Relaxed structures from a DFT study of S on Mo's site in free-standing monolayer MoSSe (Janus 2H)

They can include metastable forms and reference structures, such as a clean host or a free molecule. Learned potentials proposed many of the starting structures, and made any amorphous part.

A slab (Mo35S37Se36, charge +1, net moment 1 μB), relaxed in HSE06:
108
Lattice="19.289 0 0 -9.6445 16.7047 0 0 0 19" pbc="T T F"
Se 3.185 12.973 7.843
Se 6.387 12.951 7.845
Se 7.876 15.678 7.774
Se 4.776 15.761 7.847
Se 16.112 1.846 7.941
Se 3.214 1.857 7.944
Se 6.436 1.865 7.891
Se 9.653 1.865 7.869
Se 12.873 1.865 7.875
Se 1.612 4.633 7.922
Se 4.832 4.64 7.893
Se 8.049 4.647 7.873
Se 11.264 4.647 7.877
Se 14.478 4.636 7.902
Se -1.606 4.678 7.917
Se -3.219 7.427 7.892
Se 0.001 7.423 7.891
Se 3.215 7.416 7.876
Se 6.44 7.425 7.87
Se 9.656 7.43 7.877
Se 12.863 7.425 7.886
Se -4.822 10.203 7.889
Se -1.616 10.203 7.876
Se 1.596 10.197 7.862
Se 4.812 10.19 7.857
Se 8.048 10.212 7.875
Se 11.255 10.217 7.897
Se -6.398 12.979 7.908
Se -3.215 12.993 7.888
Se -0.014 12.986 7.86
Se 9.656 13.022 7.926
Se -4.82 15.786 7.916
Se -1.611 15.781 7.872
Se 1.59 15.776 7.854
Se -0.055 1.886 8.038
Se -8.032 15.724 8.036
Mo 9.643 0.002 9.548
Mo -0.005 11.133 9.55
Mo 3.201 11.126 9.539
Mo 6.41 11.109 9.548
Mo 1.593 13.913 9.537
Mo 4.779 13.894 9.525
Mo 7.945 13.892 9.543
Mo 3.183 16.702 9.546
Mo 6.451 0.006 9.578
Mo 4.852 2.799 9.596
Mo 8.053 2.793 9.56
Mo 11.259 2.787 9.556
Mo 14.467 2.776 9.585
Mo -3.218 5.591 9.593
Mo 0.011 5.59 9.599
Mo 3.229 5.58 9.581
Mo 6.445 5.576 9.561
Mo 9.653 5.573 9.558
Mo 12.863 5.571 9.571
Mo 4.823 8.347 9.552
Mo -4.822 8.354 9.575
Mo -1.608 8.358 9.571
Mo 1.611 8.356 9.561
Mo 8.043 8.355 9.557
Mo 11.257 8.354 9.57
Mo -6.413 11.125 9.587
Mo -3.21 11.133 9.569
Mo 9.638 11.138 9.578
Mo -7.958 13.853 9.648
Mo -4.798 13.921 9.593
Mo -1.601 13.922 9.557
Mo 6.357 16.634 9.564
Mo 3.293 0.004 9.655
Mo 1.646 2.841 9.66
Mo -1.619 2.889 9.657
S 0.712 0.397 9.814
S 7.984 15.753 10.941
S 12.847 1.846 11.08
S 16.075 1.822 11.093
S 6.471 1.869 11.094
S 9.657 1.857 11.07
S 8.054 4.648 11.076
S 11.253 4.64 11.078
S 14.458 4.64 11.097
S -1.615 4.734 11.147
S 1.641 4.706 11.135
S 4.854 4.666 11.095
S -3.219 7.448 11.098
S 3.225 7.443 11.082
S 6.438 7.432 11.072
S 9.646 7.425 11.077
S 12.858 7.424 11.089
S 0.009 7.457 11.095
S -4.807 10.197 11.096
S -1.6 10.214 11.082
S 1.605 10.214 11.068
S 4.804 10.199 11.064
S 8.025 10.202 11.079
S 11.247 10.202 11.093
S -6.356 12.943 11.142
S -3.183 12.985 11.091
S 0.004 12.988 11.066
S 3.188 12.977 11.056
S 6.368 12.956 11.06
S 9.612 13.008 11.082
S 4.749 15.737 11.063
S -4.744 15.771 11.131
S -1.583 15.776 11.079
S 1.591 15.765 11.062
S 3.289 1.897 11.168
S -0.022 2.028 11.226
S -7.901 15.679 11.217

A slab (Mo35S37Se36, charge +1, net moment 3 μB), relaxed in HSE06:
108
Lattice="19.289 0 0 -9.6445 16.7047 0 0 0 19" pbc="T T F"
Se 6.438 1.861 7.843
Se 9.652 1.864 7.833
Se 12.866 1.867 7.848
Se 4.831 4.644 7.843
Se 8.05 4.648 7.834
Se 11.264 4.649 7.847
Se 3.215 7.422 7.837
Se 6.441 7.426 7.833
Se 9.658 7.431 7.847
Se -1.617 10.203 7.849
Se 1.596 10.201 7.83
Se 4.816 10.195 7.824
Se 8.05 10.209 7.848
Se -0.012 12.987 7.83
Se 3.194 12.98 7.822
Se 6.398 12.968 7.815
Se -1.61 15.777 7.837
Se 1.593 15.777 7.824
Se 4.785 15.761 7.815
Se -0.031 1.921 7.903
Se 3.214 1.855 7.879
Se 16.086 1.854 7.9
Se 1.613 4.643 7.871
Se 14.475 4.645 7.87
Se -1.608 4.662 7.875
Se -3.219 7.424 7.867
Se -0.003 7.424 7.854
Se 12.865 7.428 7.862
Se -4.824 10.205 7.867
Se 11.26 10.214 7.871
Se -6.411 12.981 7.876
Se -3.217 12.99 7.855
Se 9.649 13.004 7.901
Se -7.997 15.718 7.904
Se 7.982 15.744 7.934
Se -4.817 15.78 7.872
Mo 6.449 0.007 9.535
Mo 9.643 0.004 9.515
Mo 4.848 2.799 9.539
Mo 8.049 2.792 9.519
Mo 11.252 2.787 9.525
Mo 3.231 5.581 9.535
Mo 6.442 5.574 9.519
Mo 9.651 5.572 9.526
Mo 12.862 5.572 9.544
Mo 4.825 8.348 9.515
Mo -1.606 8.356 9.542
Mo 1.611 8.355 9.525
Mo 8.04 8.351 9.525
Mo 11.257 8.353 9.544
Mo -3.211 11.136 9.542
Mo -0.002 11.135 9.52
Mo 3.205 11.126 9.508
Mo 6.412 11.12 9.516
Mo -1.603 13.922 9.525
Mo 1.594 13.918 9.508
Mo 4.795 13.905 9.511
Mo 3.192 16.697 9.516
Mo 3.275 0.007 9.586
Mo 1.644 2.832 9.585
Mo 14.459 2.788 9.552
Mo -1.624 2.861 9.594
Mo -3.215 5.582 9.563
Mo 0.012 5.584 9.554
Mo -4.82 8.354 9.551
Mo -6.417 11.129 9.564
Mo 9.644 11.127 9.553
Mo 7.955 13.847 9.553
Mo -7.978 13.868 9.595
Mo -4.803 13.923 9.555
Mo 6.324 16.67 9.553
S 0.698 0.403 9.832
S 12.841 1.847 11.046
S 6.46 1.87 11.047
S 9.648 1.857 11.036
S 8.046 4.645 11.038
S 11.248 4.639 11.047
S 4.849 4.66 11.047
S 3.225 7.439 11.042
S 6.433 7.426 11.036
S 9.642 7.422 11.048
S 1.608 10.211 11.036
S 4.808 10.197 11.031
S 8.02 10.197 11.046
S 0.003 12.991 11.036
S 3.191 12.978 11.025
S 7.966 15.736 10.964
S -1.589 15.778 11.042
S 1.591 15.77 11.031
S 16.058 1.837 11.064
S 3.284 1.896 11.1
S 14.457 4.644 11.07
S -1.602 4.698 11.103
S 1.64 4.69 11.077
S -3.212 7.44 11.07
S 0.012 7.447 11.059
S 12.859 7.424 11.064
S -4.807 10.202 11.07
S -1.598 10.214 11.052
S 11.251 10.198 11.071
S -6.376 12.968 11.104
S -3.189 12.991 11.059
S 6.36 12.951 11.058
S 9.619 12.988 11.065
S 4.752 15.737 11.058
S -4.762 15.78 11.078
S 0.013 1.975 11.183
S -7.927 15.729 11.185

A slab (Mo35S37Se36, charge +1, net moment 1 μB), relaxed in HSE06:
108
Lattice="19.289 0 0 -9.6445 16.7047 0 0 0 19" pbc="T T F"
Se 9.646 1.863 7.848
Se 3.217 7.424 7.844
Se 6.442 7.424 7.843
Se 1.597 10.204 7.835
Se 4.816 10.196 7.825
Se -0.013 12.99 7.84
Se 3.191 12.982 7.823
Se 6.407 12.971 7.816
Se 7.913 15.726 7.833
Se 1.584 15.778 7.834
Se 4.757 15.764 7.811
Se 3.214 1.853 7.909
Se 6.432 1.861 7.865
Se 12.855 1.866 7.852
Se 16.08 1.875 7.877
Se 4.832 4.641 7.861
Se 8.047 4.644 7.85
Se 11.258 4.647 7.856
Se 14.469 4.648 7.87
Se -1.607 4.673 7.879
Se 1.618 4.652 7.875
Se -3.219 7.431 7.864
Se 0 7.429 7.859
Se 9.658 7.427 7.857
Se 12.862 7.426 7.867
Se -4.819 10.201 7.871
Se -1.615 10.207 7.854
Se 8.057 10.206 7.854
Se 11.259 10.21 7.885
Se -6.402 12.968 7.904
Se -3.216 12.992 7.869
Se 9.661 13 7.919
Se -4.824 15.776 7.891
Se -1.615 15.779 7.854
Se -0.031 1.91 7.978
Se -8.033 15.695 7.987
Mo 9.64 0.003 9.53
Mo 8.046 2.79 9.538
Mo 11.25 2.788 9.535
Mo 14.46 2.783 9.547
Mo 3.23 5.586 9.547
Mo 6.441 5.575 9.534
Mo 9.65 5.57 9.538
Mo 12.86 5.57 9.549
Mo -1.606 8.358 9.544
Mo 1.613 8.36 9.53
Mo 4.825 8.352 9.52
Mo 8.042 8.35 9.534
Mo 0 11.137 9.527
Mo 3.208 11.13 9.511
Mo 6.414 11.114 9.515
Mo -1.601 13.921 9.539
Mo 1.595 13.918 9.516
Mo 4.793 13.907 9.505
Mo 3.185 16.699 9.522
Mo 6.354 16.677 9.497
Mo 6.442 0.004 9.555
Mo 4.847 2.801 9.564
Mo -1.646 2.863 9.603
Mo 1.642 2.865 9.609
Mo -3.217 5.592 9.559
Mo 0.015 5.59 9.56
Mo 11.255 8.348 9.554
Mo -4.817 8.351 9.554
Mo -6.407 11.112 9.575
Mo -3.209 11.133 9.55
Mo 9.642 11.129 9.568
Mo -7.978 13.853 9.633
Mo -4.798 13.918 9.576
Mo 7.97 13.859 9.555
Mo -6.367 16.695 9.62
S 0.724 0.443 9.767
S 8.065 15.762 10.82
S 3.227 7.447 11.05
S 6.432 7.431 11.045
S 1.611 10.215 11.041
S 4.809 10.202 11.035
S 6.364 12.948 11.043
S 0.008 12.99 11.046
S 3.198 12.983 11.028
S 1.595 15.768 11.043
S 4.783 15.75 11.037
S 12.845 1.847 11.05
S 16.055 1.828 11.058
S 3.275 1.896 11.124
S 6.458 1.869 11.068
S 9.649 1.857 11.051
S 8.046 4.647 11.053
S 11.25 4.639 11.058
S 14.461 4.642 11.066
S -1.614 4.712 11.097
S 1.639 4.713 11.098
S 4.848 4.666 11.065
S -3.212 7.441 11.072
S 9.641 7.42 11.059
S 12.861 7.42 11.069
S 0.011 7.452 11.062
S -4.798 10.19 11.081
S -1.594 10.212 11.058
S 8.014 10.196 11.054
S 11.253 10.192 11.081
S -6.361 12.939 11.117
S -3.183 12.985 11.074
S 9.619 12.981 11.094
S -4.757 15.773 11.108
S -1.59 15.777 11.058
S -0.013 2.008 11.169
S -7.911 15.677 11.189

A slab (Mo35S37Se36), relaxed in HSE06:
108
Lattice="19.289 0 0 -9.6445 16.7047 0 0 0 19" pbc="T T F"
Se 7.905 15.699 7.782
Se 6.428 1.861 7.911
Se 9.648 1.863 7.887
Se 12.868 1.863 7.89
Se 16.098 1.853 7.935
Se 1.612 4.646 7.926
Se 4.826 4.636 7.911
Se 8.043 4.643 7.892
Se 11.259 4.645 7.89
Se 14.474 4.64 7.907
Se -1.608 4.675 7.927
Se -3.217 7.432 7.893
Se 0.002 7.429 7.897
Se 3.217 7.42 7.89
Se 6.437 7.423 7.887
Se 9.652 7.427 7.89
Se 12.861 7.425 7.896
Se -4.817 10.202 7.893
Se -1.61 10.207 7.884
Se 1.6 10.203 7.874
Se 4.814 10.196 7.87
Se 8.047 10.211 7.89
Se 11.255 10.214 7.907
Se -6.4 12.975 7.926
Se -3.21 12.992 7.897
Se -0.008 12.989 7.874
Se 3.193 12.98 7.859
Se 6.402 12.964 7.864
Se 9.654 13.012 7.934
Se -4.816 15.777 7.925
Se -1.61 15.78 7.89
Se 1.593 15.776 7.87
Se 4.785 15.766 7.864
Se -0.05 1.89 8.048
Se 3.205 1.851 7.967
Se -8.035 15.717 8.049
Mo 4.787 13.9 9.541
Mo 6.449 0 9.593
Mo 9.645 0 9.565
Mo 4.844 2.796 9.613
Mo 8.048 2.788 9.578
Mo 11.255 2.788 9.57
Mo 14.467 2.78 9.59
Mo -3.222 5.602 9.594
Mo 0.011 5.6 9.604
Mo 3.225 5.585 9.593
Mo 6.439 5.575 9.577
Mo 9.65 5.571 9.573
Mo 12.861 5.57 9.579
Mo -4.818 8.355 9.579
Mo -1.607 8.362 9.576
Mo 1.61 8.362 9.57
Mo 4.822 8.352 9.565
Mo 8.042 8.353 9.57
Mo 11.255 8.352 9.579
Mo -6.404 11.113 9.593
Mo -3.207 11.132 9.575
Mo -0.001 11.136 9.561
Mo 3.204 11.13 9.552
Mo 6.409 11.112 9.56
Mo 9.641 11.137 9.589
Mo -4.789 13.914 9.603
Mo -1.598 13.918 9.57
Mo 1.597 13.914 9.552
Mo 7.976 13.9 9.555
Mo 3.184 16.698 9.56
Mo 6.382 16.66 9.556
Mo -1.641 2.87 9.659
Mo 1.622 2.868 9.666
Mo -7.981 13.847 9.658
Mo -6.351 16.675 9.666
S 0.741 0.426 9.786
S 8.025 15.769 10.912
S 12.849 1.846 11.088
S 16.061 1.823 11.105
S 6.461 1.864 11.109
S 9.656 1.855 11.085
S 8.049 4.647 11.091
S 11.253 4.64 11.09
S 14.462 4.646 11.1
S -1.624 4.733 11.139
S 1.631 4.721 11.147
S 4.845 4.664 11.109
S 3.223 7.449 11.093
S 6.434 7.434 11.085
S 9.646 7.425 11.09
S 12.861 7.425 11.094
S -3.217 7.451 11.103
S 0.006 7.462 11.102
S -4.801 10.193 11.103
S -1.598 10.214 11.089
S 1.607 10.218 11.08
S 4.806 10.205 11.079
S 8.023 10.203 11.087
S 11.255 10.2 11.099
S -6.359 12.932 11.138
S -3.18 12.979 11.102
S 0.008 12.988 11.08
S 3.196 12.982 11.07
S 6.382 12.962 11.068
S 9.609 12.995 11.105
S 4.772 15.75 11.069
S -4.742 15.756 11.147
S -1.583 15.771 11.093
S 1.596 15.764 11.078
S 3.266 1.886 11.169
S -0.041 2.042 11.218
S -7.9 15.65 11.215

A slab (Mo35S37Se36, net moment 2 μB), relaxed in HSE06:
108
Lattice="19.289 0 0 -9.6445 16.7047 0 0 0 19" pbc="T T F"
Se 9.656 1.863 7.849
Se 8.052 4.648 7.849
Se 3.216 7.423 7.849
Se 6.442 7.43 7.849
Se 1.596 10.201 7.842
Se 4.813 10.197 7.841
Se -0.012 12.986 7.842
Se 3.188 12.976 7.835
Se 7.916 15.707 7.836
Se -1.607 15.778 7.849
Se 1.593 15.773 7.841
Se 16.107 1.823 7.916
Se -0.021 1.915 7.909
Se 3.216 1.856 7.887
Se 6.44 1.862 7.859
Se 12.876 1.858 7.861
Se 1.616 4.648 7.88
Se 4.833 4.645 7.859
Se 11.268 4.646 7.858
Se 14.482 4.632 7.877
Se -1.603 4.667 7.872
Se -3.218 7.424 7.868
Se 0 7.428 7.86
Se 9.658 7.434 7.858
Se 12.865 7.427 7.866
Se -4.823 10.205 7.868
Se -1.615 10.203 7.854
Se 8.048 10.221 7.861
Se 11.253 10.225 7.877
Se -6.404 12.982 7.871
Se -3.211 12.99 7.86
Se 6.393 12.967 7.852
Se 9.633 13.038 7.916
Se -7.996 15.729 7.909
Se -4.811 15.779 7.88
Se 4.782 15.757 7.852
Mo 6.451 0.005 9.546
Mo 9.641 0.001 9.53
Mo 8.052 2.792 9.533
Mo 11.26 2.786 9.537
Mo 3.231 5.583 9.546
Mo 6.445 5.576 9.533
Mo 9.655 5.574 9.536
Mo 12.868 5.57 9.548
Mo 4.822 8.348 9.53
Mo -1.607 8.357 9.545
Mo 1.609 8.356 9.535
Mo 8.044 8.357 9.537
Mo 11.259 8.358 9.548
Mo -3.21 11.134 9.545
Mo -0.006 11.132 9.53
Mo 3.198 11.125 9.524
Mo 6.406 11.111 9.536
Mo -1.603 13.92 9.535
Mo 1.589 13.911 9.524
Mo 4.773 13.892 9.528
Mo 3.181 16.697 9.536
Mo 3.276 0.001 9.59
Mo 1.639 2.836 9.59
Mo 4.846 2.797 9.552
Mo 14.472 2.777 9.561
Mo -1.612 2.878 9.599
Mo -3.21 5.584 9.563
Mo 0.011 5.59 9.558
Mo -4.818 8.354 9.552
Mo -6.413 11.132 9.563
Mo 9.642 11.143 9.56
Mo -7.957 13.869 9.598
Mo -4.797 13.918 9.558
Mo 7.943 13.898 9.567
Mo 6.363 16.634 9.567
S 0.683 0.394 9.754
S 9.653 1.858 11.048
S 8.051 4.648 11.05
S 6.436 7.43 11.048
S 1.6 10.208 11.048
S 4.801 10.194 11.048
S -0.003 12.985 11.048
S 3.178 12.971 11.048
S 1.585 15.764 11.048
S 12.853 1.849 11.06
S 16.083 1.82 11.063
S 3.273 1.889 11.105
S 6.459 1.868 11.059
S 11.256 4.641 11.055
S 14.468 4.639 11.071
S -1.601 4.709 11.11
S 1.635 4.69 11.083
S 4.848 4.659 11.059
S -3.213 7.44 11.07
S 0.008 7.449 11.065
S 3.222 7.438 11.054
S 9.648 7.427 11.055
S 12.862 7.425 11.065
S -4.807 10.201 11.07
S -1.602 10.211 11.058
S 8.028 10.206 11.06
S 11.252 10.209 11.071
S 6.357 12.945 11.06
S -6.366 12.963 11.11
S -3.189 12.987 11.065
S 9.618 13.018 11.063
S 4.744 15.737 11.06
S 7.898 15.696 11.077
S -4.765 15.774 11.083
S -1.591 15.775 11.054
S 0.003 1.973 11.165
S -7.934 15.72 11.165

A slab (Mo35S37Se36), relaxed in HSE06:
108
Lattice="19.289 0 0 -9.6445 16.7047 0 0 0 19" pbc="T T F"
Se 7.902 15.698 7.783
Se 6.427 1.861 7.909
Se 9.648 1.862 7.886
Se 12.867 1.862 7.889
Se 16.097 1.852 7.934
Se 1.611 4.645 7.924
Se 4.825 4.635 7.909
Se 8.042 4.643 7.891
Se 11.258 4.645 7.889
Se 14.473 4.639 7.907
Se -1.608 4.674 7.926
Se -3.218 7.432 7.892
Se 0.001 7.428 7.896
Se 3.216 7.42 7.889
Se 6.437 7.424 7.886
Se 9.652 7.427 7.889
Se 12.86 7.425 7.895
Se -4.817 10.202 7.893
Se -1.611 10.206 7.883
Se 1.6 10.202 7.873
Se 4.814 10.196 7.869
Se 8.047 10.212 7.889
Se 11.254 10.214 7.907
Se -6.401 12.975 7.926
Se -3.211 12.991 7.896
Se -0.009 12.989 7.873
Se 3.192 12.979 7.859
Se 6.4 12.964 7.864
Se 9.652 13.014 7.934
Se -4.816 15.777 7.924
Se -1.61 15.78 7.889
Se 1.592 15.775 7.869
Se 4.783 15.765 7.864
Se 3.205 1.85 7.965
Se -0.05 1.888 8.047
Se -8.034 15.717 8.047
Mo 4.786 13.899 9.54
Mo 6.449 0 9.592
Mo 9.644 -0.001 9.564
Mo 4.843 2.796 9.611
Mo 8.047 2.788 9.576
Mo 11.255 2.787 9.569
Mo 14.466 2.78 9.589
Mo -3.222 5.601 9.593
Mo 0.011 5.599 9.603
Mo 3.224 5.584 9.592
Mo 6.438 5.574 9.576
Mo 9.65 5.571 9.572
Mo 12.86 5.57 9.579
Mo -4.818 8.354 9.578
Mo -1.608 8.361 9.575
Mo 1.609 8.361 9.569
Mo 4.821 8.352 9.564
Mo 8.041 8.353 9.569
Mo 11.254 8.352 9.579
Mo -6.404 11.113 9.593
Mo -3.208 11.131 9.575
Mo -0.002 11.135 9.56
Mo 3.203 11.13 9.552
Mo 6.408 11.112 9.56
Mo 9.641 11.138 9.589
Mo -4.79 13.914 9.603
Mo -1.598 13.918 9.569
Mo 1.596 13.914 9.552
Mo 7.974 13.901 9.556
Mo 3.183 16.698 9.56
Mo 6.381 16.66 9.556
Mo -1.642 2.87 9.657
Mo 1.621 2.866 9.665
Mo -7.98 13.848 9.658
Mo -6.352 16.675 9.665
S 0.738 0.426 9.788
S 8.022 15.768 10.916
S 12.848 1.846 11.087
S 16.06 1.822 11.104
S 6.461 1.863 11.108
S 9.655 1.855 11.084
S 8.048 4.646 11.09
S 11.252 4.64 11.089
S 14.461 4.645 11.099
S -1.624 4.732 11.138
S 1.63 4.72 11.146
S 4.844 4.663 11.108
S -3.218 7.45 11.102
S 3.222 7.448 11.092
S 6.434 7.434 11.084
S 9.645 7.424 11.089
S 12.86 7.424 11.094
S 0.005 7.461 11.101
S -4.801 10.193 11.102
S -1.599 10.213 11.088
S 1.606 10.217 11.079
S 4.805 10.204 11.078
S 8.023 10.203 11.087
S 11.254 10.201 11.099
S -6.359 12.932 11.138
S -3.181 12.979 11.101
S 0.007 12.987 11.079
S 3.195 12.981 11.07
S 6.38 12.962 11.068
S 9.608 12.997 11.104
S 4.771 15.749 11.068
S -4.742 15.756 11.146
S -1.583 15.771 11.092
S 1.595 15.764 11.078
S 3.266 1.886 11.168
S -0.04 2.04 11.217
S -7.898 15.65 11.217

A slab (Mo35S37Se36, charge +2, net moment 2 μB), relaxed in HSE06:
108
Lattice="19.289 0 0 -9.6445 16.7047 0 0 0 19" pbc="T T F"
Se 9.65 1.867 7.838
Se 12.864 1.875 7.849
Se 8.05 4.647 7.843
Se 3.215 7.415 7.844
Se 6.442 7.421 7.837
Se 1.595 10.197 7.832
Se 4.815 10.187 7.821
Se 8.055 10.2 7.848
Se 6.393 12.949 7.793
Se -0.016 12.987 7.832
Se 3.189 12.977 7.813
Se 7.884 15.686 7.81
Se -1.614 15.78 7.844
Se 1.586 15.78 7.822
Se 4.767 15.766 7.793
Se 3.216 1.857 7.909
Se 6.436 1.864 7.857
Se 16.09 1.873 7.906
Se 1.612 4.633 7.889
Se 4.832 4.641 7.857
Se 14.473 4.647 7.883
Se -1.611 4.675 7.897
Se 11.263 4.651 7.854
Se -3.221 7.426 7.877
Se -0.002 7.42 7.867
Se 9.66 7.427 7.854
Se 12.864 7.426 7.871
Se -4.823 10.202 7.877
Se -1.618 10.202 7.856
Se 11.262 10.207 7.882
Se -6.402 12.972 7.895
Se -3.219 12.992 7.868
Se 9.668 12.993 7.903
Se -4.825 15.784 7.888
Se -0.057 1.896 8
Se -8.029 15.708 7.999
Mo 6.447 0.008 9.549
Mo 9.642 0.005 9.519
Mo 12.835 -0.001 9.511
Mo 8.051 2.792 9.53
Mo 11.252 2.787 9.531
Mo 3.23 5.578 9.549
Mo 6.444 5.575 9.53
Mo 9.65 5.571 9.535
Mo 4.826 8.346 9.519
Mo 8.04 8.349 9.531
Mo 1.614 8.356 9.532
Mo -0.001 11.136 9.524
Mo 3.208 11.126 9.505
Mo 6.417 11.115 9.51
Mo 7.953 13.85 9.523
Mo -1.601 13.924 9.532
Mo 1.596 13.919 9.505
Mo 4.799 13.906 9.492
Mo 6.328 16.661 9.526
Mo 3.287 0.011 9.625
Mo 1.654 2.838 9.626
Mo 4.853 2.801 9.562
Mo 14.458 2.783 9.562
Mo -1.627 2.875 9.629
Mo -3.22 5.587 9.578
Mo 0.013 5.582 9.574
Mo 12.86 5.572 9.556
Mo 11.256 8.349 9.555
Mo -4.822 8.352 9.563
Mo -1.606 8.357 9.553
Mo -6.416 11.123 9.577
Mo -3.211 11.134 9.552
Mo 9.64 11.126 9.56
Mo -7.971 13.853 9.627
Mo -4.804 13.925 9.573
S 0.722 0.411 9.829
S 8.052 15.785 10.808
S 9.651 1.856 11.045
S 8.048 4.646 11.05
S 6.433 7.428 11.044
S 1.613 10.216 11.039
S 4.811 10.2 11.03
S 0.009 12.993 11.039
S 3.199 12.982 11.016
S 6.367 12.956 11.038
S 4.759 15.738 11.039
S 1.596 15.77 11.03
S 12.838 1.843 11.053
S 16.059 1.827 11.074
S 3.296 1.902 11.139
S 6.469 1.87 11.064
S 11.246 4.637 11.058
S 14.452 4.641 11.083
S -1.61 4.718 11.122
S 1.647 4.7 11.107
S 4.854 4.666 11.064
S -3.215 7.445 11.084
S 3.229 7.442 11.051
S 9.64 7.419 11.058
S 12.856 7.422 11.077
S 0.015 7.452 11.071
S -4.805 10.198 11.084
S -1.594 10.216 11.062
S 8.015 10.194 11.052
S 11.246 10.193 11.082
S -6.365 12.951 11.122
S -3.184 12.992 11.07
S 9.612 12.989 11.074
S -4.75 15.78 11.107
S -1.584 15.78 11.051
S -0.003 2.003 11.207
S -7.91 15.699 11.205

A slab (Mo35S37Se36, charge -1, net moment 1 μB), relaxed in r2SCAN+rVV10:
108
Lattice="19.4219 0 0 -9.7109 16.8198 0 0 0 19" pbc="T T F"
Se -1.621 10.277 7.848
Se 1.612 10.276 7.843
Se 4.848 10.272 7.844
Se -0.006 13.077 7.843
Se 3.221 13.072 7.84
Se 8.009 15.837 7.834
Se 1.609 15.881 7.844
Se 16.205 1.844 7.901
Se -0.033 1.931 7.906
Se 3.227 1.862 7.898
Se 6.475 1.872 7.865
Se 9.717 1.872 7.854
Se 12.959 1.869 7.862
Se -1.619 4.7 7.87
Se 1.622 4.689 7.874
Se 4.858 4.671 7.866
Se 8.1 4.676 7.856
Se 11.339 4.674 7.859
Se 14.576 4.666 7.871
Se -3.239 7.481 7.857
Se 0 7.484 7.855
Se 3.238 7.476 7.853
Se 6.481 7.478 7.854
Se 9.718 7.481 7.859
Se 12.95 7.476 7.861
Se -4.852 10.274 7.857
Se 8.098 10.288 7.862
Se 11.329 10.289 7.871
Se -6.45 13.068 7.87
Se -3.229 13.076 7.855
Se 6.452 13.068 7.856
Se 9.7 13.11 7.901
Se -8.056 15.826 7.907
Se -4.839 15.88 7.873
Se -1.616 15.885 7.852
Se 4.832 15.873 7.855
Mo 8.101 2.806 9.547
Mo 11.333 2.804 9.546
Mo 6.481 5.611 9.547
Mo 9.717 5.61 9.546
Mo -1.619 8.418 9.545
Mo 1.618 8.418 9.542
Mo 4.853 8.409 9.541
Mo 8.096 8.412 9.546
Mo -3.229 11.208 9.545
Mo -0.004 11.211 9.536
Mo 3.223 11.205 9.535
Mo 6.449 11.192 9.545
Mo -1.612 14.011 9.542
Mo 1.605 14.007 9.535
Mo 4.818 13.995 9.539
Mo -0.001 16.817 9.541
Mo 3.206 16.808 9.545
Mo 6.493 -0.001 9.556
Mo 4.87 2.811 9.566
Mo 14.569 2.798 9.563
Mo -1.648 2.884 9.601
Mo 1.618 2.875 9.596
Mo -3.236 5.633 9.56
Mo 0.007 5.638 9.561
Mo 3.246 5.623 9.557
Mo 12.953 5.608 9.552
Mo -4.85 8.413 9.55
Mo 11.334 8.413 9.552
Mo -6.45 11.2 9.56
Mo 9.709 11.216 9.564
Mo -8.04 13.95 9.601
Mo -4.825 14.006 9.561
Mo 8.034 14.002 9.565
Mo -6.411 16.782 9.595
Mo 6.433 16.773 9.565
S 0.724 0.418 9.698
S 8.007 15.836 11.044
S 16.18 1.841 11.081
S 3.269 1.886 11.11
S 6.494 1.873 11.077
S 9.717 1.867 11.066
S 12.942 1.861 11.071
S -1.625 4.744 11.108
S 1.632 4.732 11.1
S 4.87 4.686 11.078
S 8.101 4.677 11.068
S 11.333 4.673 11.07
S 14.569 4.677 11.077
S -3.236 7.495 11.078
S 0.003 7.504 11.076
S 3.239 7.492 11.07
S 6.476 7.481 11.066
S 9.714 7.478 11.07
S 12.952 7.477 11.073
S -4.838 10.269 11.078
S -1.613 10.281 11.068
S 1.611 10.282 11.063
S 4.836 10.27 11.067
S 8.083 10.276 11.071
S 11.336 10.278 11.077
S -6.415 13.041 11.107
S 6.423 13.046 11.071
S -3.21 13.069 11.076
S -0.001 13.074 11.063
S 3.21 13.066 11.064
S 9.686 13.089 11.083
S -4.796 15.867 11.1
S -1.602 15.878 11.07
S 1.602 15.871 11.066
S 4.799 15.858 11.072
S -0.031 2.009 11.166
S -7.987 15.789 11.165
